Relaxed structures: Fm-3m HfC(100) on P63/mmc Ti2AlC(0001)

12 cells of HfC(100) on 15 of Ti2AlC(0001), with [001] along [11-20]; the film is strained by −1.2% and −4.9% in the plane and +1.1% along its normal. The learned potential PET-MAD placed the film on the substrate, for up to three pairs of terminations. DFT then relaxed up to 6 Å on each side of the interface, with the rest of the substrate held and the rest of the film rigid, and the same atoms of each slab alone.

The interface (30 Al, 90 C, 60 Hf and 60 Ti atoms), relaxed in r2SCAN+rVV10:
240
Lattice="-9.156 0 0 4.578 -13.2155 0 0 0 38.4" pbc="T T F"
Al -4.572 -11.456 7.677
Al -1.52 -11.456 7.677
Al 1.532 -11.456 7.677
Al -6.098 -8.812 7.677
Al -3.046 -8.812 7.677
Al 0.006 -8.812 7.677
Al -4.572 -6.169 7.677
Al -1.52 -6.169 7.677
Al 1.532 -6.169 7.677
Al -6.098 -3.526 7.677
Al -3.046 -3.526 7.677
Al 0.006 -3.526 7.677
Al -7.624 -0.883 7.677
Al -4.572 -0.883 7.677
Al -1.52 -0.883 7.677
Ti -3.051 -12.335 9.91
Ti 0.001 -12.335 9.91
Ti 3.053 -12.335 9.91
Ti -4.577 -9.692 9.91
Ti -1.525 -9.692 9.91
Ti 1.527 -9.692 9.91
Ti -6.103 -7.049 9.91
Ti -3.051 -7.049 9.91
Ti 0.001 -7.049 9.91
Ti -7.629 -4.406 9.91
Ti -4.577 -4.406 9.91
Ti -1.525 -4.406 9.91
Ti -6.103 -1.762 9.91
Ti -3.051 -1.762 9.91
Ti 0.001 -1.762 9.91
C -3.051 -10.573 11.073
C 0.001 -10.573 11.073
C 3.053 -10.573 11.073
C -4.577 -7.93 11.073
C -1.525 -7.93 11.073
C 1.527 -7.93 11.073
C -6.103 -5.287 11.073
C -3.051 -5.287 11.073
C 0.001 -5.287 11.073
C -7.629 -2.644 11.073
C -4.577 -2.644 11.073
C -1.525 -2.644 11.073
C -9.155 -0.001 11.073
C -6.103 -0.001 11.073
C -3.051 -0.001 11.073
Ti -4.577 -11.454 12.219
Ti -1.525 -11.454 12.219
Ti 1.527 -11.454 12.219
Ti -3.051 -8.811 12.219
Ti 0.001 -8.811 12.219
Ti 3.053 -8.811 12.219
Ti -4.577 -6.168 12.219
Ti -1.525 -6.168 12.219
Ti 1.527 -6.168 12.219
Ti -6.103 -3.525 12.219
Ti -3.051 -3.525 12.219
Ti 0.001 -3.525 12.219
Ti -7.629 -0.881 12.219
Ti -4.577 -0.881 12.219
Ti -1.525 -0.881 12.219
Al -3.052 -12.335 14.468
Al 0 -12.335 14.468
Al 3.052 -12.335 14.468
Al -4.578 -9.691 14.468
Al -1.526 -9.691 14.468
Al 1.526 -9.691 14.468
Al -6.104 -7.048 14.468
Al -3.052 -7.048 14.468
Al 0 -7.048 14.468
Al -4.578 -4.405 14.468
Al -1.526 -4.405 14.468
Al 1.526 -4.405 14.468
Al -6.104 -1.762 14.468
Al -3.052 -1.762 14.468
Al 0 -1.762 14.468
Ti 1.526 -11.433 16.709
Ti -6.074 -8.799 16.713
Ti -0.032 -8.796 16.714
Ti -4.582 -6.204 16.733
Ti -1.521 -6.202 16.735
Ti 1.527 -6.109 16.689
Ti -3.051 -3.579 16.669
Ti -6.11 -3.51 16.727
Ti 0.007 -3.508 16.728
Ti -4.588 -0.884 16.724
Ti -1.516 -0.886 16.724
Ti -4.565 -11.455 16.777
Ti -1.539 -11.455 16.778
Ti -3.052 -8.845 16.793
Ti -7.629 -0.846 16.769
C 1.526 -7.854 17.747
C -3.052 -5.361 17.85
C -6.112 -5.245 17.84
C 0.008 -5.244 17.843
C -4.583 -2.682 17.835
C -1.519 -2.679 17.838
C -1.498 -13.206 17.936
C 4.552 -13.206 17.937
C 3.027 -10.551 17.885
C 0.023 -10.549 17.88
C -4.612 -7.941 17.943
C -1.495 -7.936 17.948
C -7.629 -2.595 17.9
C -3.052 -0.061 17.851
C -3.052 -10.592 17.982
Ti 1.523 -9.468 18.933
Ti -3.054 -1.978 18.926
Ti 0.122 -12.313 18.98
Ti 2.932 -12.319 18.983
Ti -6.189 -6.943 19.02
Ti 0.093 -6.935 19.024
Ti -4.509 -4.474 19.016
Ti -1.589 -4.465 19.014
Ti -4.645 -9.752 19.086
Ti -1.459 -9.744 19.084
Ti -3.06 -7.182 19.067
Ti -7.629 -4.28 19.063
Ti -6.059 -1.734 19.073
Ti -0.039 -1.73 19.078
Ti -3.049 -12.375 19.17
C -3.038 -3.539 20.584
C 1.541 -7.975 20.725
C -5.303 -5.757 20.904
C -0.746 -5.748 20.957
C 1.546 -12.357 21.113
C -0.758 -10.137 21.336
C -3.03 -7.902 21.287
C -7.608 -3.6 21.322
C -5.33 -1.36 21.31
C -0.736 -1.36 21.316
C -5.306 -10.132 21.351
C -3.034 -12.352 21.461
Hf -5.285 -7.965 21.507
Hf -0.779 -7.969 21.511
Hf 1.544 -5.82 21.485
Hf -3.023 -5.67 21.481
Hf -5.372 -3.531 21.5
Hf -0.691 -3.532 21.506
Hf -0.811 -12.355 21.579
Hf 3.898 -12.352 21.578
Hf -3.034 -10.152 21.59
Hf 1.547 -10.195 21.554
Hf -7.613 -1.339 21.572
Hf -3.031 -1.303 21.55
C 1.545 -10.156 23.734
C -5.332 -7.936 23.731
C -0.731 -7.939 23.731
C 1.548 -5.767 23.732
C -3.033 -5.726 23.721
C -5.306 -3.555 23.727
C -0.757 -3.555 23.731
C -3.032 -1.34 23.734
Hf -3.033 -12.357 23.839
C -0.739 -12.355 23.762
C 3.829 -12.355 23.764
Hf -5.319 -10.143 23.825
C -3.032 -10.135 23.781
Hf -0.745 -10.144 23.827
Hf -3.032 -7.93 23.817
Hf -7.609 -3.561 23.81
C -7.61 -1.355 23.783
Hf -5.324 -1.351 23.825
Hf -0.741 -1.35 23.825
Hf 1.546 -12.355 23.868
Hf 1.546 -7.947 23.891
Hf -5.322 -5.746 23.86
Hf -0.742 -5.746 23.853
Hf -3.032 -3.544 23.905
C -3.032 -12.354 26.131
Hf -0.743 -12.354 26.131
C 1.546 -12.354 26.131
Hf 3.835 -12.354 26.131
C -5.321 -10.152 26.131
Hf -3.032 -10.152 26.131
C -0.743 -10.152 26.131
Hf 1.546 -10.152 26.131
Hf -5.321 -7.949 26.131
C -3.032 -7.949 26.131
Hf -0.743 -7.949 26.131
C 1.546 -7.949 26.131
C -5.321 -5.746 26.131
Hf -3.032 -5.746 26.131
C -0.743 -5.746 26.131
Hf 1.546 -5.746 26.131
C -7.61 -3.544 26.131
Hf -5.321 -3.544 26.131
C -3.032 -3.544 26.131
Hf -0.743 -3.544 26.131
Hf -7.61 -1.341 26.131
C -5.321 -1.341 26.131
Hf -3.032 -1.341 26.131
C -0.743 -1.341 26.131
Hf -3.03 -12.354 28.43
Hf 1.548 -12.354 28.43
Hf -5.319 -10.152 28.43
Hf -0.741 -10.152 28.43
Hf -3.03 -7.949 28.43
Hf 1.548 -7.949 28.43
Hf -5.319 -5.747 28.43
Hf -0.741 -5.747 28.43
Hf -7.608 -3.544 28.43
Hf -3.03 -3.544 28.43
Hf -5.319 -1.341 28.43
Hf -0.741 -1.341 28.43
C -0.744 -12.355 28.494
C 3.834 -12.355 28.494
C -3.033 -10.152 28.494
C 1.545 -10.152 28.494
C -5.322 -7.95 28.494
C -0.744 -7.95 28.494
C -3.033 -5.747 28.494
C 1.545 -5.747 28.494
C -5.322 -3.544 28.494
C -0.744 -3.544 28.494
C -7.611 -1.342 28.494
C -3.033 -1.342 28.494
Hf -0.743 -12.355 30.717
Hf 3.835 -12.355 30.717
Hf -3.032 -10.152 30.717
Hf 1.546 -10.152 30.717
Hf -5.321 -7.95 30.717
Hf -0.743 -7.95 30.717
Hf -3.032 -5.747 30.717
Hf 1.546 -5.747 30.717
Hf -5.321 -3.544 30.717
Hf -0.743 -3.544 30.717
Hf -7.61 -1.342 30.717
Hf -3.032 -1.342 30.717
C -3.032 -12.355 30.81
C 1.546 -12.355 30.81
C -5.321 -10.152 30.81
C -0.743 -10.152 30.81
C -3.032 -7.95 30.81
C 1.546 -7.95 30.81
C -5.321 -5.747 30.81
C -0.743 -5.747 30.81
C -7.61 -3.544 30.81
C -3.032 -3.544 30.81
C -5.321 -1.342 30.81
C -0.743 -1.342 30.81

The strained slab of Fm-3m HfC(100) alone (60 C and 60 Hf atoms), relaxed in r2SCAN+rVV10:
120
Lattice="-9.156 0 0 4.578 -13.2155 0 0 0 22.4" pbc="T T F"
C -3.033 -12.343 6.496
C 1.545 -12.343 6.495
C -5.322 -10.141 6.496
C -0.744 -10.141 6.496
C -3.033 -7.938 6.496
C 1.545 -7.938 6.495
C -5.322 -5.736 6.496
C -0.744 -5.736 6.496
C -7.611 -3.533 6.496
C -3.033 -3.533 6.495
C -5.322 -1.33 6.496
C -0.744 -1.33 6.496
Hf -0.744 -12.343 6.59
Hf 3.834 -12.343 6.59
Hf -3.033 -10.141 6.59
Hf 1.545 -10.141 6.59
Hf -5.322 -7.938 6.59
Hf -0.744 -7.938 6.59
Hf -3.033 -5.736 6.59
Hf 1.545 -5.736 6.59
Hf -5.322 -3.533 6.59
Hf -0.744 -3.533 6.59
Hf -7.611 -1.33 6.59
Hf -3.033 -1.33 6.59
C -0.744 -12.343 8.837
C 3.834 -12.343 8.837
C -3.033 -10.141 8.837
C 1.545 -10.141 8.837
C -5.322 -7.938 8.837
C -0.744 -7.938 8.837
C -3.033 -5.736 8.837
C 1.545 -5.736 8.837
C -5.322 -3.533 8.837
C -0.744 -3.533 8.837
C -7.611 -1.33 8.837
C -3.033 -1.33 8.837
Hf -3.033 -12.343 8.884
Hf 1.546 -12.343 8.884
Hf -5.322 -10.141 8.884
Hf -0.743 -10.141 8.884
Hf -3.033 -7.938 8.884
Hf 1.546 -7.938 8.884
Hf -5.322 -5.736 8.884
Hf -0.743 -5.736 8.884
Hf -7.611 -3.533 8.884
Hf -3.033 -3.533 8.884
Hf -5.322 -1.33 8.884
Hf -0.744 -1.33 8.884
C -3.032 -12.343 11.2
Hf -0.743 -12.343 11.2
C 1.546 -12.343 11.2
Hf 3.835 -12.343 11.2
C -5.321 -10.141 11.2
Hf -3.032 -10.141 11.2
C -0.743 -10.141 11.2
Hf 1.546 -10.141 11.2
Hf -5.321 -7.938 11.2
C -3.032 -7.938 11.2
Hf -0.743 -7.938 11.2
C 1.546 -7.938 11.2
C -5.321 -5.735 11.2
Hf -3.032 -5.735 11.2
C -0.743 -5.735 11.2
Hf 1.546 -5.735 11.2
C -7.61 -3.533 11.2
Hf -5.321 -3.533 11.2
C -3.032 -3.533 11.2
Hf -0.743 -3.533 11.2
Hf -7.61 -1.33 11.2
C -5.321 -1.33 11.2
Hf -3.032 -1.33 11.2
C -0.743 -1.33 11.2
Hf -3.031 -12.343 13.499
Hf 1.547 -12.343 13.499
Hf -5.32 -10.141 13.499
Hf -0.742 -10.141 13.499
Hf -3.031 -7.938 13.499
Hf 1.547 -7.938 13.499
Hf -5.32 -5.736 13.499
Hf -0.742 -5.736 13.499
Hf -7.609 -3.533 13.499
Hf -3.031 -3.533 13.499
Hf -5.32 -1.33 13.499
Hf -0.742 -1.33 13.499
C -0.745 -12.344 13.563
C 3.833 -12.344 13.563
C -3.034 -10.141 13.563
C 1.544 -10.141 13.563
C -5.323 -7.939 13.563
C -0.745 -7.939 13.563
C -3.034 -5.736 13.563
C 1.544 -5.736 13.563
C -5.323 -3.533 13.563
C -0.745 -3.533 13.563
C -7.612 -1.331 13.563
C -3.034 -1.331 13.563
Hf -0.744 -12.344 15.787
Hf 3.834 -12.344 15.787
Hf -3.033 -10.141 15.787
Hf 1.545 -10.141 15.787
Hf -5.322 -7.939 15.787
Hf -0.744 -7.939 15.787
Hf -3.033 -5.736 15.787
Hf 1.545 -5.736 15.787
Hf -5.322 -3.533 15.787
Hf -0.744 -3.533 15.787
Hf -7.611 -1.331 15.787
Hf -3.033 -1.331 15.787
C -3.032 -12.344 15.88
C 1.546 -12.344 15.88
C -5.321 -10.141 15.88
C -0.743 -10.141 15.88
C -3.032 -7.939 15.88
C 1.546 -7.939 15.88
C -5.321 -5.736 15.88
C -0.743 -5.736 15.88
C -7.61 -3.533 15.88
C -3.032 -3.533 15.88
C -5.321 -1.331 15.88
C -0.743 -1.331 15.88

The interface (30 Al, 90 C, 60 Hf and 60 Ti atoms), relaxed in r2SCAN+rVV10:
240
Lattice="-9.156 0 0 4.578 -13.2155 0 0 0 36" pbc="T T F"
Ti -4.577 -11.456 6.569
Ti -1.525 -11.456 6.569
Ti 1.527 -11.456 6.569
Ti -3.051 -8.813 6.569
Ti 0.001 -8.813 6.569
Ti 3.053 -8.813 6.569
Ti -4.577 -6.17 6.569
Ti -1.525 -6.17 6.569
Ti 1.527 -6.17 6.569
Ti -6.103 -3.527 6.569
Ti -3.051 -3.527 6.569
Ti 0.001 -3.527 6.569
Ti -7.629 -0.883 6.569
Ti -4.577 -0.883 6.569
Ti -1.525 -0.883 6.569
C -3.05 -10.576 7.72
C 0.002 -10.576 7.72
C 3.054 -10.576 7.72
C -4.576 -7.933 7.72
C -1.524 -7.933 7.72
C 1.528 -7.933 7.72
C -6.102 -5.289 7.72
C -3.05 -5.289 7.72
C 0.002 -5.289 7.72
C -7.628 -2.646 7.72
C -4.576 -2.646 7.72
C -1.524 -2.646 7.72
C -9.154 -0.003 7.72
C -6.102 -0.003 7.72
C -3.05 -0.003 7.72
Ti -3.049 -12.337 8.868
Ti 0.003 -12.337 8.868
Ti 3.055 -12.337 8.868
Ti -4.575 -9.694 8.868
Ti -1.523 -9.694 8.868
Ti 1.529 -9.694 8.868
Ti -6.101 -7.051 8.868
Ti -3.049 -7.051 8.868
Ti 0.003 -7.051 8.868
Ti -7.627 -4.408 8.868
Ti -4.575 -4.408 8.868
Ti -1.523 -4.408 8.868
Ti -6.101 -1.765 8.868
Ti -3.049 -1.765 8.868
Ti 0.003 -1.765 8.868
Al -4.578 -11.454 11.126
Al -1.526 -11.454 11.126
Al 1.526 -11.454 11.126
Al -3.052 -8.81 11.126
Al 0 -8.81 11.126
Al 3.052 -8.81 11.126
Al -4.578 -6.167 11.126
Al -1.526 -6.167 11.126
Al 1.526 -6.167 11.126
Al -6.104 -3.524 11.126
Al -3.052 -3.524 11.126
Al 0 -3.524 11.126
Al -7.63 -0.881 11.126
Al -4.578 -0.881 11.126
Al -1.526 -0.881 11.126
Ti -3.051 -12.31 13.306
Ti 0.037 -12.33 13.373
Ti 3.016 -12.328 13.374
Ti -4.598 -9.663 13.38
Ti -1.505 -9.664 13.38
Ti 1.526 -9.693 13.424
Ti 0.005 -7.05 13.44
Ti -6.109 -7.05 13.44
Ti -3.051 -7.014 13.44
Ti 1.527 -4.449 13.41
Ti -6.065 -1.785 13.352
Ti -3.052 -1.77 13.443
Ti -0.04 -1.785 13.352
Ti -4.575 -4.404 13.451
Ti -1.529 -4.403 13.451
C -1.499 -13.21 14.422
C 4.55 -13.209 14.423
C -7.63 -2.656 14.45
C -3.052 -10.552 14.463
C 0.018 -10.582 14.544
C 3.034 -10.581 14.545
C 1.526 -7.972 14.602
C -4.591 -7.904 14.573
C -1.514 -7.905 14.572
C -6.116 -5.295 14.608
C -3.052 -5.26 14.61
C 0.012 -5.295 14.607
C -4.578 -2.638 14.587
C -1.528 -2.638 14.59
C -3.053 -0.003 14.566
Ti -7.631 -0.86 15.46
Ti -4.571 -11.474 15.59
Ti -1.533 -11.473 15.589
Ti -3.053 -8.809 15.622
Ti 1.526 -6.239 15.734
Ti -6.164 -3.484 15.687
Ti 0.06 -3.483 15.686
Ti -4.613 -0.85 15.726
Ti -1.494 -0.848 15.726
Ti 1.525 -11.493 15.794
Ti -6.082 -8.858 15.75
Ti -0.024 -8.858 15.751
Ti -4.594 -6.128 15.761
Ti -1.51 -6.127 15.76
Ti -3.055 -3.501 15.811
Al -3.053 -12.46 17.519
Al -4.307 -9.84 17.744
Al -1.802 -9.838 17.742
Al -6.371 -1.536 17.68
Al 0.263 -1.534 17.679
Al -0.329 -12.075 17.967
Al 3.378 -12.078 17.97
Al 1.522 -9.709 18.035
Al -5.565 -7.357 18.025
Al -0.551 -7.359 18.026
Al -3.053 -5.544 18.031
Al 1.514 -4.911 17.988
Al -4.851 -3.526 18.001
Al -1.26 -3.525 18.001
Al -3.057 -1.069 18.022
C -7.633 -0.804 19.264
C -3.06 -9.725 19.616
C -0.741 -11.896 20.044
C 3.782 -11.896 20.046
C 1.521 -5.194 20.033
C -5.316 -3.089 20.012
C -0.797 -3.089 20.016
C 1.519 -9.659 20.093
C -5.362 -7.474 20.064
C -0.754 -7.475 20.067
C -3.057 -5.339 20.097
Hf -7.635 -3.026 20.146
C -3.057 -0.894 20.081
Hf -3.059 -11.859 20.167
Hf 1.52 -11.877 20.229
Hf -5.41 -9.673 20.229
Hf -0.704 -9.674 20.228
Hf -3.058 -7.532 20.168
Hf 1.52 -7.438 20.205
Hf -5.338 -5.293 20.226
Hf -0.778 -5.294 20.225
Hf -3.057 -3.118 20.241
Hf -5.278 -0.872 20.179
Hf -0.838 -0.872 20.18
C -3.057 -11.891 22.398
C 1.521 -11.887 22.436
C -5.339 -9.684 22.428
C -0.777 -9.684 22.426
C -3.058 -7.498 22.389
C 1.52 -7.467 22.415
C -5.347 -5.275 22.422
C -0.768 -5.275 22.419
C -7.636 -3.054 22.382
C -3.058 -3.083 22.441
C -5.358 -0.875 22.413
C -0.757 -0.876 22.41
Hf -0.772 -11.892 22.482
Hf 3.812 -11.891 22.481
Hf -3.058 -9.688 22.539
Hf 1.521 -9.681 22.499
Hf -5.348 -7.482 22.49
Hf -0.768 -7.482 22.491
Hf -3.058 -5.289 22.493
Hf 1.521 -5.263 22.486
Hf -5.35 -3.069 22.486
Hf -0.765 -3.07 22.488
Hf -3.058 -0.877 22.495
Hf -7.635 -0.869 22.567
Hf -3.058 -11.886 24.795
C -0.769 -11.886 24.795
Hf 1.52 -11.886 24.795
C 3.809 -11.886 24.795
Hf -5.347 -9.683 24.795
C -3.058 -9.683 24.795
Hf -0.769 -9.683 24.795
C 1.52 -9.683 24.795
C -5.347 -7.481 24.795
Hf -3.058 -7.481 24.795
C -0.769 -7.481 24.795
Hf 1.52 -7.481 24.795
Hf -5.347 -5.278 24.795
C -3.058 -5.278 24.795
Hf -0.769 -5.278 24.795
C 1.52 -5.278 24.795
Hf -7.636 -3.075 24.795
C -5.347 -3.075 24.795
Hf -3.058 -3.075 24.795
C -0.769 -3.075 24.795
C -7.636 -0.873 24.795
Hf -5.347 -0.873 24.795
C -3.058 -0.873 24.795
Hf -0.769 -0.873 24.795
Hf -0.767 -11.886 27.094
Hf 3.811 -11.886 27.094
Hf -3.056 -9.683 27.094
Hf 1.522 -9.683 27.094
Hf -5.345 -7.481 27.094
Hf -0.767 -7.481 27.094
Hf -3.056 -5.278 27.094
Hf 1.522 -5.278 27.094
Hf -5.345 -3.076 27.094
Hf -0.767 -3.076 27.094
Hf -7.634 -0.873 27.094
Hf -3.056 -0.873 27.094
C -3.059 -11.886 27.158
C 1.519 -11.886 27.158
C -5.348 -9.684 27.158
C -0.77 -9.684 27.158
C -3.059 -7.481 27.158
C 1.519 -7.481 27.158
C -5.348 -5.279 27.158
C -0.77 -5.279 27.158
C -7.637 -3.076 27.158
C -3.059 -3.076 27.158
C -5.348 -0.873 27.158
C -0.77 -0.873 27.158
Hf -3.058 -11.887 29.381
Hf 1.52 -11.887 29.381
Hf -5.347 -9.684 29.381
Hf -0.769 -9.684 29.381
Hf -3.058 -7.481 29.381
Hf 1.52 -7.481 29.381
Hf -5.347 -5.279 29.381
Hf -0.769 -5.279 29.381
Hf -7.636 -3.076 29.381
Hf -3.058 -3.076 29.381
Hf -5.347 -0.874 29.381
Hf -0.769 -0.874 29.381
C -0.769 -11.886 29.475
C 3.809 -11.886 29.475
C -3.057 -9.684 29.475
C 1.521 -9.684 29.475
C -5.346 -7.481 29.475
C -0.769 -7.481 29.475
C -3.058 -5.279 29.475
C 1.52 -5.279 29.475
C -5.346 -3.076 29.475
C -0.768 -3.076 29.475
C -7.635 -0.873 29.475
C -3.058 -0.873 29.475
